Relaxed surfaces of BeZn2Te3 (Cc)

Miller indices refer to the conventional cell with roughly a = 7.3 Å, b = 12.7 Å, c = 7.3 Å, beta = 109.2°. A slab's termination, or an adsorbate's site, needn't be the most stable one. Unless it was free, the lattice is the bulk crystal's, which may come from another functional.

A (010) slab (4 Be, 12 Te and 8 Zn atoms), relaxed in r2SCAN with the first 8 atoms held:
24
Lattice="7.2852 0 0 -2.4036 6.8848 0 0 0 24.9619" pbc="T T F"
Be 0.008 0.004 11.442
Te 2.53 6.097 11.373
Te -0.012 2.463 11.496
Zn 2.436 3.448 11.5
Te -1.262 6.065 13.462
Zn 1.239 6.88 13.55
Zn 6.084 3.438 13.644
Te 3.582 2.623 13.732
Te -0.129 2.673 6.951
Te 2.246 6.162 7.228
Zn 6.953 0.265 7.812
Zn 2.079 3.662 7.774
Zn -1.149 3.414 9.269
Te 3.67 2.455 9.396
Be 1.272 6.871 9.358
Te -1.096 6.073 9.504
Te 2.465 5.891 15.662
Te 0.106 2.636 15.819
Be 2.47 3.439 15.794
Zn -2.359 6.851 15.767
Be 5.79 3.686 17.248
Zn 3.302 0.229 17.304
Te 3.658 2.74 17.825
Te -1.292 5.94 18.004

A (010) slab (4 Be, 12 Te and 8 Zn atoms), relaxed in r2SCAN:
24
Lattice="7.2852 0 0 -2.4036 6.8848 0 0 0 25.0379" pbc="T T F"
Te 3.747 2.664 7.002
Te -1.258 5.916 7.047
Zn 3.349 0.211 7.747
Be 5.801 3.639 7.734
Te 0.022 2.575 9.236
Zn 2.535 3.381 9.227
Zn -2.316 6.812 9.288
Te 2.466 6 9.535
Te 3.698 2.416 11.43
Zn -1.135 3.402 11.483
Te -1.055 6.057 11.529
Be 1.316 6.836 11.55
Te 2.588 6.057 13.509
Be -2.326 6.836 13.488
Te 0.055 2.416 13.607
Zn 2.508 3.402 13.554
Te -1.176 6 15.503
Zn 1.327 6.812 15.749
Te 3.664 2.575 15.802
Zn -1.107 3.381 15.811
Zn 6.991 0.211 17.291
Be 2.159 3.639 17.304
Te 0.105 2.664 18.036
Te 2.385 5.916 17.991

A (101) slab (10 Be, 30 Te and 20 Zn atoms), relaxed in r2SCAN with the first 12 atoms held:
60
Lattice="11.8859 0 0 0 12.6631 0 0 0 22.915" pbc="T T F"
Te 10.446 7.396 11.35
Te 4.503 11.598 11.35
Be 8.912 1.012 11.467
Zn 2.957 1.07 11.461
Te 10.313 3.031 11.452
Te 4.37 3.301 11.452
Be 2.969 5.32 11.467
Zn 8.9 5.262 11.461
Zn 2.968 9.45 11.455
Zn 8.911 9.544 11.455
Te 4.474 7.274 11.565
Te 10.417 11.72 11.565
Te 4.479 3.022 7.031
Te 10.422 3.31 7.031
Te 4.585 7.383 6.951
Te 10.528 11.612 6.951
Te 10.564 7.244 7.252
Te 4.621 11.751 7.252
Zn 9.301 1.083 7.717
Zn 3.358 5.249 7.717
Zn 3.395 9.525 7.736
Zn 9.338 9.469 7.736
Be 3.398 1.057 7.809
Be 9.341 5.275 7.809
Te 1.508 1.067 9.249
Te 7.451 5.265 9.249
Zn 5.892 3.117 9.259
Zn 11.835 3.215 9.259
Be 11.879 7.345 9.321
Zn 5.86 7.393 9.262
Te 1.374 9.385 9.342
Te 7.317 9.61 9.342
Be 5.936 11.649 9.321
Zn 11.803 11.601 9.262
Te 7.421 0.954 9.493
Te 1.478 5.378 9.493
Te 7.455 1.059 13.441
Te 1.512 5.272 13.441
Te 1.465 0.966 13.649
Te 7.408 5.365 13.649
Be 5.925 7.354 13.638
Zn 11.816 7.383 13.626
Te 7.315 9.391 13.565
Te 1.372 9.604 13.565
Zn 5.873 11.612 13.626
Be 11.867 11.641 13.638
Zn 5.881 3.18 13.651
Zn 11.824 3.152 13.651
Be 3.331 1.023 15.146
Be 9.274 5.309 15.146
Zn 9.365 1.11 15.169
Zn 3.422 5.221 15.169
Zn 9.331 9.448 15.174
Zn 3.388 9.547 15.174
Te 4.689 7.391 15.753
Te 10.632 11.604 15.753
Te 4.475 2.983 15.879
Te 10.418 3.348 15.879
Te 10.451 7.239 15.877
Te 4.508 11.755 15.877

A (33-1) slab (10 Be, 30 Te and 20 Zn atoms), relaxed in r2SCAN with the first 12 atoms held:
60
Lattice="7.3064 0 0 -0.0442 20.6344 0 0 0 22.9029" pbc="T T F"
Te 6.918 6.095 11.343
Be 4.544 0.017 11.441
Te 4.5 2.505 11.371
Zn 6.967 3.466 11.445
Zn 2.123 6.907 11.451
Zn 4.575 10.346 11.465
Zn 7.026 13.783 11.491
Te 7.13 16.413 11.478
Be 2.148 17.212 11.485
Te 2.223 19.7 11.484
Te 2.065 9.542 11.55
Te 4.51 12.981 11.56
Te 1.913 19.829 6.942
Te 6.767 16.213 7.045
Te 2.237 9.615 7.069
Te 4.381 2.771 7.171
Te 6.851 6.245 7.171
Te 4.581 12.844 7.158
Zn 4.16 0.267 7.732
Zn 1.664 17.383 7.706
Zn 6.676 3.757 7.793
Zn 1.871 7.169 7.787
Be 4.288 10.56 7.814
Be 6.595 13.951 7.786
Be 3.405 3.449 9.314
Be 5.771 6.889 9.275
Te 5.734 9.377 9.289
Zn 0.924 10.297 9.256
Te 0.834 12.931 9.264
Zn 3.344 13.761 9.299
Zn 5.793 17.188 9.298
Zn 0.963 20.606 9.282
Te 1.077 2.628 9.367
Te 3.487 5.941 9.393
Te 5.726 19.836 9.448
Te 3.276 16.391 9.464
Te 5.711 19.837 13.433
Te 3.286 16.254 13.457
Te 0.907 2.64 13.634
Zn 3.43 3.457 13.649
Te 3.345 6.095 13.645
Zn 5.862 6.915 13.649
Te 5.926 9.544 13.582
Be 0.947 10.327 13.633
Te 1.023 12.816 13.586
Be 3.317 13.762 13.61
Zn 5.774 17.188 13.645
Zn 0.929 20.619 13.657
Be 6.758 3.742 15.146
Be 1.775 7.105 15.101
Zn 4.147 10.592 15.135
Zn 4.286 0.364 15.207
Zn 6.645 14.011 15.156
Zn 1.789 17.463 15.191
Te 1.921 9.419 15.695
Te 4.312 13.087 15.743
Te 7.083 6.015 15.805
Te 4.688 2.815 15.884
Te 6.848 16.454 15.937
Te 2.024 19.912 15.953

A (22-1) slab (8 Be, 24 Te and 16 Zn atoms), relaxed in r2SCAN with the first 18 atoms held:
48
Lattice="7.3064 0 0 -1.2425 13.9243 0 0 0 26.3346" pbc="T T F"
Te 0.867 4.009 10.951
Te 5.72 0.57 11.268
Zn 0.924 1.388 11.251
Te 2.059 10.949 11.839
Zn 4.526 11.91 11.766
Be 2.104 8.501 12.284
Te -0.174 7.567 12.47
Be -0.249 5.108 12.847
Te 4.733 4.317 12.962
Zn 4.629 1.719 13.373
Te 2.113 0.937 13.562
Zn 0.936 12.242 13.867
Te 5.732 11.46 14.073
Te 3.279 8.022 14.389
Zn 5.79 8.84 14.373
Zn 3.327 5.438 14.887
Te 0.861 4.477 14.96
Be 0.905 2.028 15.406
Te 5.538 0.061 7.029
Te 1.912 10.56 7.631
Zn 0.492 0.197 7.939
Te -0.474 7.057 7.926
Zn 4.196 11.587 8.111
Te 4.393 3.538 8.55
Zn 1.742 8.158 8.595
Zn 6.6 4.761 9.047
Be 4.69 1.212 9.118
Te 2.417 0.101 9.469
Be 1 11.511 9.701
Te 5.94 10.776 9.822
Zn 5.892 8.1 10.176
Te 3.342 7.383 10.441
Zn 3.424 4.717 10.705
Te 5.904 1.085 15.577
Te 2.289 11.739 16.046
Be 4.6 12.551 16.013
Te -0.298 8.314 16.628
Zn 2.199 9.151 16.584
Zn 4.157 2.454 16.994
Te 4.598 4.992 17.183
Zn -0.098 5.677 17.215
Zn 0.499 13.024 17.4
Te 1.837 1.648 17.65
Be 5.458 9.573 17.905
Te 5.594 11.954 18.153
Be 3.022 6.281 18.532
Te 3.475 8.632 18.79
Te 1.112 5.353 19.396
